Relaxed surfaces of InLi2RhF8 (P21212)

Miller indices refer to the conventional cell with roughly a = 4.9 Å, b = 4.7 Å, c = 11.5 Å. A slab's termination, or an adsorbate's site, needn't be the most stable one. Unless it was free, the lattice is the bulk crystal's, which may come from another functional.

A (101) slab (48 F, 6 In, 12 Li and 6 Rh atoms), relaxed in r2SCAN:
72
Lattice="4.6021 0 0 0 12.6549 0 0 0 28.8754" pbc="T T F"
F 1.179 7.124 7.34
F 3.345 10.146 7.375
Li 4.544 8.645 7.53
F 1.357 4.553 8.328
Rh 2.293 6.207 8.629
F 3.418 7.835 8.834
F 0.949 9.436 8.861
In 2.497 10.715 9.105
F 3.433 12.545 9.077
F 1.088 1.784 9.184
Li 2.015 3.29 9.566
F 3.447 5.07 9.86
F 1.141 6.747 10.099
Li 0.031 8.462 10.234
F 1.141 11.71 10.402
In 4.583 0.857 10.554
F 3.57 9.928 10.61
F 3.258 2.393 10.814
F 1.106 4.059 11.113
Rh 0.01 5.643 11.368
F 3.511 7.333 11.551
F 1.199 8.907 11.745
Li 0.043 10.494 11.996
F 3.562 12.309 11.988
F 1.217 1.278 12.246
Li 2.316 3.101 12.336
F 3.472 4.704 12.628
F 1.209 6.282 12.858
Rh 2.326 7.977 13.039
F 3.452 9.549 13.297
F 1.069 11.196 13.381
In 2.322 0.106 13.637
F 3.404 1.928 13.727
F 1.276 3.627 13.894
Li 2.306 5.186 14.169
F 3.443 6.918 14.351
F 1.142 8.616 14.525
Li 0.005 10.348 14.706
F 3.577 11.907 14.981
F 1.103 0.951 15.148
In 0.021 2.773 15.239
F 3.37 4.338 15.495
F 1.151 5.985 15.579
Rh 0.024 7.556 15.837
F 3.51 9.252 16.018
F 1.171 10.829 16.247
Li 0.015 12.433 16.54
F 3.518 1.6 16.629
F 1.261 3.225 16.887
Li 2.344 5.04 16.879
F 3.5 6.627 17.13
F 1.21 8.2 17.324
Rh 2.311 9.891 17.507
F 3.407 11.475 17.763
F 0.957 0.486 18.062
In 2.282 2.022 18.322
F 1.269 5.606 18.266
F 3.442 3.824 18.473
Li 2.332 7.071 18.642
F 3.442 8.787 18.776
F 1.146 10.464 19.016
Li 4.316 12.244 19.309
F 3.389 1.094 19.691
F 1.132 2.988 19.799
In 0.196 4.819 19.771
F 3.25 6.098 20.014
F 1.117 7.699 20.041
Rh 4.594 9.327 20.246
F 3.658 10.981 20.547
Li 2.242 6.889 21.346
F 1.044 5.388 21.501
F 3.48 8.41 21.535

A (211) slab (80 F, 10 In, 20 Li and 10 Rh atoms), relaxed in r2SCAN with the first 50 atoms held:
120
Lattice="10.4405 0 0 4.0571 11.8566 0 0 0 26.6275" pbc="T T F"
F 12.97 9.656 11.087
F 10.668 8.149 11.199
F 5.585 9.592 11.428
F 7.837 11.178 11.441
Rh 2.029 5.198 11.537
In 4.057 10.915 11.498
F 9.124 0.729 11.636
F 10.718 11.139 11.646
F 3.895 2.284 11.813
F 1.317 0.667 11.971
Li 10.441 2.33 12.108
Li 12.469 8.13 12.084
F 9.005 3.703 12.171
Li 5.22 3.528 12.331
Li 7.249 9.328 12.307
F 6.546 2.181 12.366
F 3.842 5.044 12.399
F 1.435 3.634 12.543
F 9.001 6.486 12.701
F 6.599 4.967 12.813
In 3.192 0.742 12.917
Rh 5.22 6.46 12.877
F 3.83 7.829 12.916
F 11.88 6.421 13.051
F 8.913 9.258 13.223
F 6.61 7.751 13.335
F 11.968 9.194 13.563
In 10.441 10.517 13.634
F 3.78 10.78 13.577
Rh 8.412 4.8 13.673
F 5.067 0.331 13.772
F 6.661 10.741 13.781
F 10.278 1.886 13.949
F 7.7 0.269 14.107
Li 6.383 1.932 14.243
Li 8.412 7.732 14.219
F 4.948 3.305 14.307
Li 3.192 8.929 14.443
F 2.489 1.783 14.502
Li 1.163 3.13 14.467
F 10.225 4.646 14.535
F 7.819 3.236 14.678
F 4.944 6.088 14.837
F 2.542 4.569 14.949
Rh 11.604 6.062 15.013
In 9.575 0.344 15.052
F 10.214 7.431 15.052
F 7.823 6.023 15.186
F 4.856 8.86 15.358
F 2.553 7.353 15.47
F 1.077 0.167 7.159
F 10.596 3.359 7.942
F 2.735 2.739 7.962
F 6.701 4.587 7.989
Li 1.814 4.298 8.106
Li 4.978 10.438 8.144
F 12.111 6.074 8.188
In 1.083 1.594 8.57
F 4.38 5.777 8.594
F 6.788 7.178 8.637
F 12.214 8.694 8.555
Rh 3.06 7.305 8.714
F 6.761 10.074 8.739
F 4.449 8.703 8.956
F 9.713 9.938 9.058
F 11.918 11.664 9.324
In 8.283 11.228 9.429
Li 9.466 3.66 9.492
Rh 6.148 5.576 9.451
F 4.4 11.568 9.548
F 2.819 0.875 9.585
F 7.966 2.73 9.648
F 5.374 1.097 9.674
Li 3.938 2.736 9.782
Li 6.186 8.553 9.798
Li 11.502 9.933 9.761
F 2.551 4.126 10.038
F 7.994 5.413 10.242
F 10.718 2.437 10.265
F 5.42 3.989 10.364
F 10.669 5.372 10.649
F 2.687 6.885 10.596
In 7.282 1.177 10.692
Rh 9.294 6.858 10.798
F 7.952 8.274 10.836
F 5.512 6.822 10.95
In 6.34 10.107 15.687
Rh 4.358 4.416 15.819
F 7.913 8.867 15.815
F 10.063 10.433 15.804
F 12.957 10.362 15.911
F 4.976 11.663 16.099
F 6.322 1.562 16.16
Li 2.472 1.717 16.339
F 11.347 2.782 16.443
F 7.55 11.681 16.363
Li 7.704 2.807 16.47
Li 9.621 8.451 16.529
F 8.937 1.326 16.735
F 6.174 4.283 16.722
Li 4.253 7.217 16.69
F 3.836 2.811 16.83
F 11.257 5.788 16.946
In 5.439 0.097 17.186
F 8.849 4.209 17.238
Rh 7.482 5.771 17.16
F 6.125 7.137 17.223
F 3.737 5.523 17.284
F 8.826 7.115 17.671
Rh 10.764 4.056 17.88
F 11 8.573 17.903
In 12.649 9.794 17.884
F 3.519 8.322 18.011
F 11.239 11.312 18.145
Li 9.747 0.993 18.38
Li 10.484 6.865 18.464
F 13.864 11.12 18.779
F 4.504 0.172 18.879
F 10.386 2.518 18.988
F 10.344 5.291 19.33
